Relaxed surfaces of Co4GaGe3 (R3)

Miller indices refer to the conventional cell with roughly a = 6.5 Å, c = 8.1 Å. A slab's termination, or an adsorbate's site, needn't be the most stable one. Unless it was free, the lattice is the bulk crystal's, which may come from another functional.

A (01-12) slab (16 Co, 4 Ga and 12 Ge atoms, net moment 12.2 μB), relaxed in r2SCAN with the first 13 atoms held:
32
Lattice="4.611 0 0 0 6.4874 0 0 0 26.6821" pbc="T T F"
Ge 4.415 5.437 10.893
Co 2.207 4.863 11.62
Co 4.471 3.244 11.797
Co 3.435 0.752 12.502
Ge 2.045 2.644 12.502
Ga 1.217 0 13.119
Ge 3.523 4.894 13.564
Co 1.102 4.116 14.138
Ge 4.367 2.193 14.17
Co 2.16 1.619 14.897
Co 4.424 0 15.074
Co 3.387 3.995 15.779
Ge 1.998 5.887 15.779
Ge 3.412 4.295 6.934
Ge 4.555 2.029 7.543
Co 1.119 4.103 7.682
Co 2.263 1.729 8.367
Co 4.466 6.352 8.488
Ge 2.106 5.931 8.999
Co 3.459 3.997 9.318
Ga 1.255 3.253 9.896
Ge 3.589 1.643 10.274
Co 1.165 0.846 10.839
Ga 1.179 3.255 16.412
Ge 3.477 1.635 16.789
Co 1.04 0.866 17.33
Ge 4.318 5.383 17.699
Co 2.063 4.99 18.194
Co 4.417 3.108 18.336
Co 3.298 0.752 18.949
Ge 2.09 2.796 19.105
Ga 0.985 0.453 19.74

A (11-20) slab (16 Co, 4 Ga and 12 Ge atoms, net moment 12 μB), relaxed in r2SCAN with the first 12 atoms held:
32
Lattice="4.611 0 0 0.0945 6.5535 0 0 0 26.5442" pbc="T T F"
Ga 3.252 1.318 10.854
Co 4.656 3.274 10.854
Co 1.035 0.702 11.605
Co 3.414 5.614 11.726
Co 2.31 3.097 12.473
Ge 0.993 5.04 12.504
Ge 0.102 2.369 13.047
Ge 2.424 0.702 13.497
Ga 3.299 4.595 14.097
Co 4.704 6.551 14.097
Co 1.082 3.979 14.849
Co 3.367 2.338 14.97
Ge 2.291 0.25 6.982
Ga 3.453 4.404 7.522
Co 4.674 6.514 7.707
Co 1.129 4.124 8.392
Co 3.307 2.194 8.458
Ge 0.952 1.833 8.987
Co 2.334 6.367 9.32
Ge 0.153 5.678 9.866
Ge 2.484 3.97 10.246
Co 2.377 6.396 15.733
Ge 0.944 1.755 15.776
Ge 0.165 5.65 16.307
Ge 2.476 3.973 16.68
Co 4.641 3.278 17.258
Ga 3.268 1.278 17.619
Co 1.005 0.888 18.13
Co 3.452 5.487 18.21
Co 2.28 3.198 18.879
Ge 1.144 5.284 19.057
Ge 4.579 2.954 19.61

A (10-11) slab (12 Co, 3 Ga and 9 Ge atoms, net moment 9 μB), relaxed in r2SCAN with the first 8 atoms held:
24
Lattice="4.611 0 0 -0.0473 4.6107 0 0 0 26.6111" pbc="T T F"
Co 3.482 3.403 11.62
Ge 4.462 0.992 11.769
Ga 1.264 3.313 12.589
Co 2.254 1.105 12.689
Co 4.518 0.092 13.964
Ge 3.571 2.508 14.034
Ge 2.093 0.171 14.887
Co 1.149 2.369 14.991
Ge 4.354 0.975 7.057
Co 3.589 3.341 7.229
Ga 1.309 3.38 7.762
Co 2.213 1.112 8.125
Co 4.557 0.083 9.38
Ge 3.647 2.449 9.429
Ge 2.131 0.106 10.253
Co 1.202 2.329 10.394
Co 3.444 3.442 16.206
Ge 4.409 1.059 16.418
Ga 1.245 3.387 17.197
Co 2.202 1.131 17.256
Co 4.371 0.081 18.563
Ge 3.485 2.436 18.838
Co 1.155 2.453 19.428
Ge 1.887 0.209 19.591

A (2-1-13) slab (20 Co, 5 Ga and 15 Ge atoms, net moment 15.7 μB), relaxed in r2SCAN with the first 10 atoms held:
40
Lattice="4.611 0 0 0.0473 10.2679 0 0 0 22.9352" pbc="T T F"
Ge 2.566 0.856 9.714
Ge 0.244 1.815 11.151
Co 1.224 6.768 11.18
Co 0.187 4.182 11.308
Ge 1.135 9.33 11.438
Ga 3.441 7.678 11.525
Co 2.451 2.591 11.657
Co 3.556 10.25 11.734
Ge 2.613 4.975 11.785
Ge 0.291 5.934 13.221
Ge 0.159 3.839 6.965
Ge 1.083 1.174 7.235
Ga 3.506 9.688 7.238
Co 1.228 8.971 7.251
Co 0.163 6.203 7.385
Ge 2.529 7.026 7.409
Co 2.425 4.65 7.55
Co 3.481 2.01 7.683
Co 1.196 2.664 9.136
Ge 0.201 7.973 9.097
Co 0.16 0.091 9.264
Ge 1.094 5.223 9.384
Ga 3.417 3.589 9.458
Co 2.45 8.752 9.618
Co 3.463 6.142 9.673
Co 1.186 0.612 13.233
Co 0.227 8.299 13.364
Ge 1.154 3.138 13.505
Ga 3.446 1.515 13.576
Co 2.522 6.684 13.701
Co 3.573 4.085 13.777
Ge 2.605 9.083 13.869
Co 1.268 4.749 15.19
Co 0.211 2.145 15.41
Ge 0.273 10.047 15.492
Co 2.485 0.57 15.602
Ga 3.543 5.518 15.733
Ge 1.278 7.243 15.733
Co 3.606 8.05 15.721
Ge 2.561 2.952 15.986

A (21-31) slab (20 Co, 5 Ga and 15 Ge atoms, net moment 15.9 μB), relaxed in r2SCAN with the first 10 atoms held:
40
Lattice="4.611 0 0 0.1418 10.3516 0 0 0 22.9141" pbc="T T F"
Ge 1.04 7.381 9.743
Ga 3.347 6.459 11.117
Co 2.31 1.417 11.159
Co 3.414 4.042 11.238
Ge 2.566 9.174 11.381
Ge 0.102 0.546 11.476
Co 1.129 5.638 11.638
Co 0.14 8.316 11.73
Ge 0.993 3.253 11.797
Ga 3.299 2.331 13.171
Ga 3.459 4.369 6.923
Ge 2.482 6.917 7.19
Co 3.336 1.98 7.3
Ge 4.687 8.83 7.251
Co 2.366 9.499 7.253
Ge 0.98 1.195 7.45
Co 1.124 3.565 7.598
Co 0.122 6.247 7.736
Ga 3.3 0.23 9.065
Co 2.351 5.527 9.146
Co 3.419 8.128 9.204
Ge 2.47 2.928 9.348
Ge 0.143 4.651 9.434
Co 1.18 9.766 9.606
Co 0.081 2.09 9.687
Co 2.446 7.655 13.199
Co 3.509 10.269 13.276
Ge 2.486 5.077 13.442
Ge 0.178 6.766 13.5
Co 1.067 1.551 13.653
Co 0.071 4.206 13.754
Ge 1.132 9.488 13.862
Co 2.358 3.521 15.197
Co 3.433 6.159 15.312
Co 1.214 7.641 15.481
Ga 3.499 8.56 15.496
Ge 2.366 0.893 15.603
Ge 0.109 2.748 15.627
Co 0.025 0.25 15.668
Ge 1.077 5.333 15.995

A (11-23) slab (20 Co, 5 Ga and 15 Ge atoms, net moment 15.4 μB), relaxed in r2SCAN with the first 16 atoms held:
40
Lattice="4.611 0 0 -0.0473 10.2679 0 0 0 24.7179" pbc="T T F"
Co 1.102 7.784 10.507
Co 4.471 0.062 10.638
Ga 1.217 3.558 10.854
Ge 4.367 5.972 11.151
Ge 1.998 9.986 11.497
Ge 3.523 2.19 11.785
Co 2.16 5.66 12.023
Co 3.387 8.193 12.1
Co 1.102 1.636 12.577
Co 4.424 4.182 12.708
Ga 1.17 7.678 12.925
Ge 4.32 10.092 13.221
Ge 1.998 3.838 13.567
Ge 3.476 6.31 13.855
Co 2.112 9.78 14.093
Co 3.387 2.045 14.171
Ge 4.409 8.073 7.233
Ge 3.49 4.209 7.62
Co 2.107 7.745 7.992
Co 3.459 10.061 8.187
Co 1.144 3.704 8.467
Co 4.433 6.189 8.622
Ga 1.202 9.934 8.641
Ge 4.289 1.877 8.859
Ge 2.041 5.825 9.318
Ge 3.515 8.31 9.779
Co 2.195 1.563 9.966
Co 3.434 4.065 10.071
Co 1.038 5.771 14.631
Co 4.374 8.272 14.765
Ga 1.172 1.552 14.94
Ge 4.33 3.941 15.433
Ge 1.867 7.917 15.818
Ge 3.437 10.213 16.025
Co 2.106 3.664 16.086
Co 3.322 6.071 16.195
Co 1.094 10.012 16.566
Co 4.326 2.02 16.752
Ga 1.021 5.626 17.136
Ge 1.992 1.814 17.516
